Relaxed structures from a DFT study of gaseous Ta(NH2)4; name: tetraamidotantalum

They can include metastable forms and fragments. An ion may have rearranged or come apart. Learned potentials proposed many of the starting structures.

The neutral form of Ta(NH2)4 (8 H, 4 N and 1 Ta atoms, doublet), relaxed in ωB97X-D3(BJ):
13
pbc="F F F"
Ta 0.001 0 0
N -1.774 -0.824 0.413
H -2.35 -1.332 -0.247
H -2.12 -0.998 1.349
N 1.528 -1.289 0.065
H 2.004 -1.587 0.908
H 1.785 -1.911 -0.692
N -0.049 0.707 -1.87
H 0.771 0.906 -2.43
H -0.856 1.133 -2.31
N 0.296 1.405 1.392
H 1.196 1.791 1.649
H -0.433 1.997 1.773

The cation of Ta(NH2)4 (8 H, 4 N and 1 Ta atoms, charge +1, singlet), relaxed in ωB97X-D3(BJ):
13
pbc="F F F"
Ta 0.001 0 0.001
N -1.725 -0.835 0.288
H -1.882 -1.536 1.006
H -2.565 -0.715 -0.267
N 1.391 -1.341 0.166
H 1.293 -2.281 -0.208
H 2.263 -1.262 0.676
N 0.058 0.782 -1.772
H 0.552 0.428 -2.584
H -0.366 1.679 -1.99
N 0.276 1.395 1.319
H -0.252 1.548 2.17
H 0.957 2.139 1.196

The anion of Ta(NH2)4 (8 H, 4 N and 1 Ta atoms, charge -1, singlet), relaxed in ωB97X-D3(BJ):
13
pbc="F F F"
Ta 0.001 0.001 -0.001
N -1.22 -1.058 1.279
H -1.609 -1.972 1.092
H -1.522 -0.742 2.191
N 0.67 -1.768 -0.821
H 0.693 -2.66 -0.346
H 1.02 -1.878 -1.763
N 1.222 1.059 -1.28
H 2.082 0.714 -1.684
H 1.054 2.003 -1.6
N -0.67 1.767 0.822
H -0.146 2.631 0.856
H -1.574 1.903 1.254
